Relaxed structures: C2/c PrNbO4(22-1) on F-43m AlAs(111)B

2 cells of PrNbO4(22-1) on 8 of AlAs(111)B, with [102] along [10-1]; the film is strained by +4.3% and +1.2% in the plane and −2.0% along its normal. The learned potential PET-MAD placed the film on the substrate, for up to three pairs of terminations. DFT then relaxed up to 6 Å on each side of the interface, with the rest of the substrate held and the rest of the film rigid, and the same atoms of each slab alone.

The interface (56 Al, 56 As, 24 Nb, 96 O and 24 Pr atoms), relaxed in r2SCAN+rVV10:
256
Lattice="8.0146 0 0 0 13.8817 0 0 0 53.76" pbc="T T F"
Al 4.009 2.483 6.929
Al 2.156 5.692 6.925
Al 5.864 5.691 6.931
Al 0.002 9.424 6.929
Al 1.857 12.632 6.931
Al 6.163 12.633 6.925
As 0.003 0.254 6.96
As 1.782 3.336 6.96
As 6.237 3.336 6.962
As 0.003 6.937 7.044
As 4.01 7.195 6.96
As 2.229 10.277 6.962
As 5.79 10.277 6.96
As 4.01 13.878 7.044
Al 0.006 0 9.427
Al 2.006 3.466 9.426
Al 6.017 3.466 9.429
Al 4.014 6.941 9.427
Al 2.01 10.407 9.429
Al 6.013 10.407 9.426
Al 0.007 6.939 9.551
Al 4.014 13.88 9.551
As 1.996 1.162 10.307
As 6.03 1.161 10.307
As 0.005 4.609 10.307
As 4.011 4.626 10.306
As 2.023 8.102 10.307
As 6.003 8.103 10.307
As 0.004 11.566 10.306
As 4.012 11.55 10.307
Al 2.004 1.157 12.753
Al 6.011 1.157 12.753
Al 0 4.627 12.753
Al 4.007 4.627 12.753
Al 2.004 8.098 12.753
Al 6.011 8.098 12.753
Al 0 11.568 12.753
Al 4.007 11.568 12.753
As 0 2.314 13.571
As 4.007 2.314 13.571
As 2.004 5.784 13.571
As 6.011 5.784 13.571
As 0 9.255 13.571
As 4.007 9.255 13.571
As 2.004 12.725 13.571
As 6.011 12.725 13.571
Al 0 2.314 16.025
Al 4.007 2.314 16.025
Al 2.004 5.784 16.025
Al 6.011 5.784 16.025
Al 0 9.255 16.025
Al 4.007 9.255 16.025
Al 2.004 12.725 16.025
Al 6.011 12.725 16.025
As 0 0 16.843
As 4.007 0 16.843
As 2.004 3.47 16.843
As 6.011 3.47 16.843
As 0 6.941 16.843
As 4.007 6.941 16.843
As 2.004 10.411 16.843
As 6.011 10.411 16.843
Al 0 0 19.297
Al 4.007 0 19.297
Al 2.004 3.47 19.297
Al 6.011 3.47 19.297
Al 0 6.941 19.297
Al 4.007 6.941 19.297
Al 2.004 10.411 19.297
Al 6.011 10.411 19.297
As 2.004 1.157 20.114
As 6.011 1.157 20.114
As 0 4.627 20.114
As 4.007 4.627 20.114
As 2.004 8.098 20.114
As 6.011 8.098 20.114
As 0 11.568 20.114
As 4.007 11.568 20.114
Al 2.004 1.157 22.568
Al 6.011 1.157 22.568
Al 0 4.627 22.568
Al 4.007 4.627 22.568
Al 2.004 8.098 22.568
Al 6.011 8.098 22.568
Al 0 11.568 22.568
Al 4.007 11.568 22.568
As 0 2.325 23.213
As 0 9.266 23.213
As 2.008 5.777 23.407
As 5.998 5.787 23.447
As 2.008 12.718 23.408
As 5.998 12.727 23.447
As 4.015 2.292 23.471
As 4.015 9.233 23.471
Al 0.034 2.14 25.566
Al 0.034 9.081 25.566
Al 1.95 5.823 25.881
Al 6.027 5.862 25.946
Al 1.95 12.764 25.881
Al 6.028 12.803 25.946
Al 4.033 2.061 25.959
Al 4.033 9.002 25.959
As 2.044 3.391 26.631
As 2.044 10.332 26.631
As 6.033 3.43 26.656
As 6.033 10.37 26.657
As 0.011 0.084 26.767
As 0.011 7.025 26.767
As 3.92 6.792 27.031
As 3.92 13.733 27.031
Al 0.038 3.399 27.958
Al 0.038 10.34 27.958
O 0.205 4.993 28.66
O 0.205 11.934 28.659
O 0.018 2.416 29.434
O 0.018 9.356 29.434
O 6.043 0.039 29.576
O 6.043 6.981 29.575
O 4.61 2.658 29.877
Pr 4.513 5.128 29.944
O 4.609 9.599 29.877
Pr 4.512 12.069 29.944
Pr 2.362 1.721 29.973
Nb 6.269 1.744 30.02
Pr 2.362 8.662 29.973
Nb 6.269 8.686 30.02
O 2.119 4.154 30.541
Nb 0.407 5.068 30.456
O 2.119 11.095 30.541
Nb 0.407 12.009 30.456
O 0.854 6.839 30.76
O 0.854 13.78 30.76
O 6.603 4.509 30.871
O 6.603 11.448 30.87
O 3.876 0.171 31.309
O 3.876 7.112 31.309
O 6.662 1.697 31.825
O 6.662 8.637 31.825
O 1.936 2.145 32.33
O 1.936 9.086 32.33
O 4.01 4.532 32.373
O 4.01 11.473 32.373
O 0.565 4.747 32.664
O 0.564 11.688 32.664
Nb 2.294 3.88 32.889
Nb 2.294 10.821 32.889
Nb 4.207 0.102 33.145
Pr 0.242 0.355 33.082
Pr 6.215 3.714 33.098
Nb 4.207 7.043 33.145
Pr 0.242 7.296 33.082
Pr 6.215 10.655 33.098
O 5.921 6.238 33.475
O 5.921 13.179 33.474
O 4.512 1.854 33.697
O 4.512 8.795 33.697
O 2.483 6.482 33.764
O 2.483 13.423 33.764
O 7.809 2.312 34.39
O 7.809 9.253 34.39
O 2.513 3.77 34.736
O 2.513 10.711 34.736
O 5.724 4.231 35.38
O 7.828 6.603 35.375
O 5.724 11.172 35.38
O 7.828 13.543 35.375
O 4.381 6.771 35.674
O 4.381 13.712 35.674
Nb 6.09 5.971 35.921
Nb 6.09 12.912 35.921
Pr 4.074 2.357 36.05
Pr 4.074 9.298 36.05
Pr 2.085 5.741 36.085
Pr 2.085 12.681 36.085
Nb 0.067 2.128 36.213
Nb 0.067 9.069 36.213
O 1.775 1.329 36.467
O 1.775 8.27 36.467
O 6.344 1.504 36.762
O 0.441 3.866 36.755
O 6.344 8.445 36.762
O 0.441 10.806 36.755
O 3.652 4.331 37.397
O 3.652 11.272 37.397
O 6.371 5.789 37.742
O 6.371 12.73 37.742
O 3.671 1.681 38.382
O 1.567 6.25 38.387
O 3.671 8.621 38.382
O 1.567 13.191 38.387
O 0.225 1.849 38.681
O 0.225 8.79 38.681
Nb 1.933 1.049 38.928
Nb 1.933 7.99 38.928
Pr 5.943 0.819 39.092
Pr 7.931 4.376 39.056
Pr 5.943 7.76 39.092
Pr 7.931 11.317 39.056
Nb 3.925 4.147 39.219
Nb 3.925 11.088 39.219
O 5.633 3.349 39.474
O 5.633 10.289 39.474
O 2.187 3.523 39.769
O 4.299 5.885 39.762
O 2.187 10.464 39.769
O 4.299 12.825 39.762
O 7.51 6.35 40.404
O 7.51 13.291 40.404
O 2.214 0.867 40.749
O 2.214 7.808 40.749
O 5.504 1.319 41.428
O 7.515 3.67 41.408
O 5.504 8.26 41.428
O 7.515 10.611 41.408
O 4.099 3.88 41.669
O 4.099 10.82 41.669
Nb 5.802 3.056 41.99
Nb 5.802 9.997 41.99
Pr 1.798 2.882 42.131
Pr 3.732 6.398 42.057
Pr 1.798 9.823 42.131
Pr 3.732 13.339 42.057
Nb 7.74 6.176 42.238
Nb 7.74 13.116 42.238
O 1.417 5.369 42.428
O 1.417 12.31 42.428
O 0.111 0.979 42.825
O 5.989 5.566 42.805
O 0.111 7.92 42.825
O 5.989 12.507 42.805
O 3.428 1.498 43.366
O 3.428 8.438 43.366
O 6.13 2.932 43.822
O 6.13 9.873 43.822
O 1.121 3.337 44.435
O 3.374 5.522 44.387
O 1.121 10.277 44.435
O 3.374 12.463 44.387
O 7.865 5.981 44.712
O 7.865 12.921 44.712
Pr 7.78 1.387 45.054
Pr 5.482 4.95 45.078
Nb 1.57 5.089 45.063
Pr 7.78 8.328 45.054
Pr 5.482 11.891 45.078
Nb 1.57 12.03 45.063
Nb 3.702 1.366 45.205
Nb 3.702 8.307 45.205
O 5.318 0.38 45.518
O 5.318 7.321 45.518
O 1.998 0.717 45.713
O 1.998 7.658 45.713
O 4.125 3.015 45.847
O 4.125 9.956 45.847
O 1.557 4.846 46.775
O 1.557 11.787 46.775

The strained slab of C2/c PrNbO4(22-1) alone (24 Nb, 96 O and 24 Pr atoms), relaxed in r2SCAN+rVV10:
144
Lattice="8.0146 0 0 0 13.8817 0 0 0 32" pbc="T T F"
O 0.418 5.2 6.831
O 0.418 12.142 6.831
O 5.902 0.07 7.796
O 5.901 7.01 7.795
O 7.997 2.388 7.876
O 7.996 9.327 7.874
O 4.662 2.716 8.07
O 4.662 9.657 8.069
Nb 6.3 1.745 8.395
Nb 6.299 8.685 8.395
Nb 0.405 4.995 8.54
Nb 0.405 11.937 8.54
Pr 2.229 1.765 8.577
Pr 4.534 5.115 8.564
Pr 2.228 8.706 8.577
Pr 4.535 12.056 8.563
O 2.141 4.132 8.927
O 2.141 11.073 8.927
O 6.633 4.495 9.225
O 0.854 6.748 9.152
O 6.634 11.435 9.225
O 0.854 13.69 9.152
O 3.856 0.21 9.77
O 3.856 7.151 9.77
O 6.577 1.629 10.235
O 6.577 8.57 10.235
O 1.865 2.156 10.805
O 4.023 4.511 10.813
O 1.864 9.097 10.804
O 4.023 11.451 10.812
O 0.544 4.723 11.186
O 0.544 11.664 11.186
Nb 2.245 3.917 11.345
Nb 2.245 10.858 11.345
Pr 0.191 0.262 11.462
Pr 6.273 3.675 11.524
Pr 0.191 7.203 11.462
Pr 6.273 10.615 11.524
Nb 4.203 0.085 11.607
Nb 4.203 7.026 11.607
O 5.912 6.198 11.897
O 5.912 13.138 11.897
O 4.503 1.827 12.151
O 2.476 6.42 12.179
O 4.503 8.768 12.151
O 2.477 13.361 12.179
O 7.799 2.267 12.819
O 7.799 9.208 12.819
O 2.503 3.725 13.165
O 2.503 10.666 13.165
O 5.714 4.186 13.809
O 7.818 6.558 13.804
O 5.714 11.127 13.809
O 7.818 13.498 13.804
O 4.371 6.726 14.103
O 4.371 13.667 14.103
Nb 6.08 5.926 14.35
Nb 6.08 12.867 14.35
Pr 4.064 2.312 14.479
Pr 2.075 5.696 14.514
Pr 4.064 9.253 14.479
Pr 2.075 12.636 14.514
Nb 0.057 2.083 14.642
Nb 0.057 9.024 14.642
O 1.765 1.284 14.896
O 1.765 8.225 14.896
O 6.334 1.459 15.191
O 0.431 3.821 15.184
O 6.334 8.4 15.191
O 0.431 10.761 15.184
O 3.642 4.286 15.826
O 3.642 11.227 15.826
O 6.361 5.744 16.171
O 6.361 12.685 16.171
O 3.661 1.636 16.811
O 1.557 6.205 16.816
O 3.661 8.576 16.811
O 1.557 13.146 16.816
O 0.214 1.804 17.11
O 0.214 8.745 17.11
Nb 1.923 1.004 17.357
Nb 1.923 7.945 17.357
Pr 5.933 0.774 17.52
Pr 7.921 4.331 17.485
Pr 5.933 7.715 17.52
Pr 7.921 11.272 17.485
Nb 3.915 4.102 17.648
Nb 3.915 11.043 17.648
O 5.623 3.303 17.903
O 5.623 10.244 17.903
O 2.177 3.478 18.198
O 4.288 5.84 18.191
O 2.177 10.419 18.198
O 4.288 12.78 18.191
O 7.5 6.305 18.833
O 7.5 13.246 18.833
O 2.204 0.822 19.178
O 2.204 7.763 19.178
O 7.505 3.625 19.837
O 7.505 10.566 19.837
O 5.494 1.274 19.857
O 5.494 8.215 19.857
O 4.089 3.835 20.098
O 4.089 10.775 20.098
Nb 5.792 3.011 20.419
Nb 5.792 9.952 20.419
Pr 3.723 6.353 20.486
Pr 3.723 13.294 20.486
Pr 1.788 2.837 20.56
Pr 1.788 9.778 20.56
Nb 7.73 6.13 20.667
Nb 7.73 13.071 20.667
O 1.407 5.324 20.857
O 1.407 12.265 20.857
O 5.979 5.521 21.234
O 5.979 12.462 21.234
O 0.101 0.934 21.253
O 0.101 7.875 21.253
O 3.418 1.452 21.795
O 3.418 8.393 21.795
O 6.12 2.887 22.251
O 6.12 9.828 22.251
O 3.364 5.477 22.815
O 3.364 12.418 22.815
O 1.111 3.292 22.864
O 1.111 10.232 22.864
O 7.855 5.936 23.14
O 7.855 12.876 23.14
Pr 7.77 1.342 23.483
Pr 5.472 4.905 23.507
Nb 1.56 5.044 23.492
Pr 7.77 8.283 23.483
Pr 5.472 11.846 23.507
Nb 1.56 11.985 23.492
Nb 3.692 1.321 23.634
Nb 3.692 8.262 23.634
O 5.308 0.335 23.947
O 5.308 7.276 23.947
O 1.988 0.672 24.142
O 1.988 7.613 24.142
O 4.115 2.97 24.276
O 4.115 9.911 24.276
O 1.547 4.801 25.204
O 1.547 11.742 25.204

The interface (56 Al, 56 As, 24 Nb, 96 O and 24 Pr atoms), relaxed in r2SCAN+rVV10:
256
Lattice="8.0146 0 0 0 13.8817 0 0 0 56" pbc="T T F"
As 6.009 5.78 7.13
As 2.002 12.721 7.13
Al 6.013 3.743 8.695
Al 4.248 6.803 8.7
Al 7.774 6.801 8.7
Al 2.006 10.684 8.695
Al 0.241 13.744 8.7
Al 3.766 13.742 8.7
As 6.01 1.153 9.184
As 2.002 8.094 9.184
Al 2.007 3.475 9.572
Al 6.014 10.415 9.572
As 2.006 1.139 9.837
As 4.03 4.637 9.839
As 7.997 4.634 9.839
As 6.013 8.08 9.837
As 0.023 11.578 9.839
As 3.989 11.575 9.839
Al 6.011 1.158 11.916
Al 2.004 8.099 11.916
Al 2.004 1.165 12.258
Al 0.007 4.622 12.259
Al 4.001 4.623 12.258
Al 6.011 8.106 12.258
Al 4.015 11.563 12.259
Al 8.008 11.564 12.258
As 0 2.314 12.982
As 4.007 2.314 12.982
As 2.004 5.784 12.982
As 6.011 5.784 12.982
As 0 9.255 12.982
As 4.007 9.255 12.982
As 2.004 12.725 12.982
As 6.011 12.725 12.982
Al 0 2.314 15.437
Al 4.007 2.314 15.437
Al 2.004 5.784 15.437
Al 6.011 5.784 15.437
Al 0 9.255 15.437
Al 4.007 9.255 15.437
Al 2.004 12.725 15.437
Al 6.011 12.725 15.437
As 0 0 16.255
As 4.007 0 16.255
As 2.004 3.47 16.255
As 6.011 3.47 16.255
As 0 6.941 16.255
As 4.007 6.941 16.255
As 2.004 10.411 16.255
As 6.011 10.411 16.255
Al 0 0 18.709
Al 4.007 0 18.709
Al 2.004 3.47 18.709
Al 6.011 3.47 18.709
Al 0 6.941 18.709
Al 4.007 6.941 18.709
Al 2.004 10.411 18.709
Al 6.011 10.411 18.709
As 2.004 1.157 19.526
As 6.011 1.157 19.526
As 0 4.627 19.526
As 4.007 4.627 19.526
As 2.004 8.098 19.526
As 6.011 8.098 19.526
As 0 11.568 19.526
As 4.007 11.568 19.526
Al 2.004 1.157 21.98
Al 6.011 1.157 21.98
Al 0 4.627 21.98
Al 4.007 4.627 21.98
Al 2.004 8.098 21.98
Al 6.011 8.098 21.98
Al 0 11.568 21.98
Al 4.007 11.568 21.98
As 0 2.314 22.798
As 4.007 2.314 22.798
As 2.004 5.784 22.798
As 6.011 5.784 22.798
As 0 9.255 22.798
As 4.007 9.255 22.798
As 2.004 12.725 22.798
As 6.011 12.725 22.798
Al 8.008 2.342 25.248
Al 1.936 5.848 25.231
Al 1.959 12.648 25.235
Al 6 12.697 25.244
Al 3.951 2.37 25.256
Al 6.109 5.908 25.255
Al 0.114 9.163 25.308
Al 3.956 9.216 25.272
As 7.987 0.003 25.938
As 5.998 3.549 26.044
As 4.008 6.893 26.038
As 6.007 10.348 25.975
As 3.947 13.86 25.997
As 1.949 3.551 26.093
As 0.051 6.919 26.293
As 2.081 10.451 26.296
Al 6.622 9.845 28.227
Al 3.762 0.576 28.306
Al 7.901 13.829 28.334
Al 5.507 3.304 28.384
Al 4.101 6.884 28.484
Al 1.693 3.722 28.551
Al 2.085 10.514 28.94
As 1.691 1.348 29.224
O 0.384 4.711 29.203
As 5.905 1.098 29.254
Al 0.363 6.494 29.336
As 6.207 7.752 29.307
As 2.189 8.117 29.303
As 7.896 11.556 29.251
As 3.849 4.636 29.549
O 3.15 11.25 30.196
O 0.639 6.473 31.186
O 1.024 13.41 31.616
O 3.266 2.215 31.816
Nb 1.426 1.226 31.979
O 7.779 2.101 31.954
Nb 1.429 8.076 31.966
O 3.16 9.088 31.992
O 7.949 9.12 31.982
Pr 7.542 4.513 32.061
Nb 3.447 11.187 32.078
Pr 5.416 1.12 32.247
Pr 5.341 8.096 32.177
Pr 7.595 11.548 32.231
Nb 3.517 4.197 32.343
O 5.264 10.502 32.513
O 5.341 3.585 32.614
O 3.837 6.068 32.573
O 3.978 12.97 32.564
O 1.676 4.076 32.817
O 1.759 11.098 32.943
O 6.934 6.466 33.397
O 6.93 13.48 33.483
O 1.858 1.104 33.817
O 1.697 7.813 33.801
O 5.014 1.575 34.497
O 7.171 3.875 34.457
O 3.626 4.078 34.538
O 4.99 8.425 34.48
O 7.111 10.826 34.514
O 3.648 11.02 34.773
Nb 5.407 3.325 34.958
Nb 5.337 10.194 34.958
Pr 3.278 13.477 35.03
Pr 1.342 3.026 35.127
Pr 3.297 6.564 35.055
Pr 1.344 9.959 35.107
Nb 7.311 6.338 35.218
Nb 7.294 13.311 35.302
O 1.016 5.552 35.529
O 1.006 12.495 35.539
O 7.665 1.182 35.783
O 5.552 5.678 35.752
O 7.617 8.081 35.753
O 5.536 12.77 35.84
O 2.88 1.621 36.427
O 2.88 8.562 36.427
O 5.599 3.079 36.773
O 5.599 10.02 36.773
O 0.795 3.54 37.417
O 2.899 5.911 37.412
O 0.795 10.481 37.417
O 2.899 12.852 37.412
O 7.467 6.08 37.711
O 7.467 13.021 37.711
Nb 1.161 5.279 37.958
Nb 1.161 12.22 37.958
Pr 7.159 1.666 38.086
Pr 5.171 5.049 38.122
Pr 7.159 8.607 38.086
Pr 5.171 11.99 38.122
Nb 3.153 1.437 38.249
Nb 3.153 8.378 38.249
O 4.861 0.638 38.504
O 4.861 7.579 38.504
O 1.415 0.812 38.799
O 3.526 3.174 38.792
O 1.415 7.753 38.799
O 3.526 10.115 38.792
O 6.738 3.64 39.434
O 6.738 10.581 39.434
O 1.442 5.098 39.779
O 1.442 12.039 39.779
O 6.756 0.989 40.419
O 4.653 5.559 40.424
O 6.756 7.93 40.419
O 4.653 12.5 40.424
O 3.31 1.158 40.718
O 3.31 8.099 40.718
Nb 5.019 0.357 40.965
Nb 5.019 7.298 40.965
Pr 1.014 0.127 41.128
Pr 3.002 3.685 41.093
Pr 1.014 7.068 41.128
Pr 3.002 10.626 41.093
Nb 7.01 3.456 41.256
Nb 7.01 10.397 41.256
O 0.704 2.657 41.511
O 0.704 9.598 41.511
O 5.273 2.832 41.806
O 7.384 5.193 41.799
O 5.273 9.772 41.806
O 7.384 12.134 41.799
O 2.581 5.659 42.44
O 2.581 12.6 42.44
O 5.3 0.176 42.786
O 5.3 7.117 42.786
O 2.586 2.979 43.445
O 2.586 9.92 43.445
O 0.575 0.628 43.465
O 0.575 7.569 43.465
O 7.184 3.188 43.705
O 7.184 10.129 43.705
Nb 0.873 2.365 44.026
Nb 0.873 9.306 44.026
Pr 6.818 5.707 44.094
Pr 6.818 12.648 44.094
Pr 4.884 2.191 44.168
Pr 4.884 9.132 44.168
Nb 2.811 5.484 44.275
Nb 2.811 12.425 44.275
O 4.503 4.678 44.464
O 4.503 11.618 44.464
O 1.06 4.875 44.841
O 1.06 11.816 44.841
O 3.197 0.288 44.861
O 3.197 7.229 44.861
O 6.513 0.806 45.403
O 6.513 7.747 45.403
O 1.201 2.241 45.859
O 1.201 9.181 45.859
O 6.459 4.831 46.423
O 6.459 11.772 46.423
O 4.206 2.645 46.472
O 4.206 9.586 46.472
O 2.936 5.289 46.748
O 2.936 12.23 46.748
Pr 2.851 0.695 47.091
Pr 0.553 4.259 47.115
Nb 4.656 4.398 47.1
Pr 2.851 7.636 47.091
Pr 0.553 11.2 47.115
Nb 4.656 11.339 47.1
Nb 6.787 0.675 47.242
Nb 6.787 7.616 47.242
O 0.389 6.629 47.555
O 0.389 13.57 47.555
O 5.083 0.025 47.749
O 5.083 6.966 47.749
O 7.21 2.324 47.884
O 7.21 9.265 47.884
O 4.643 4.155 48.811
O 4.643 11.095 48.811
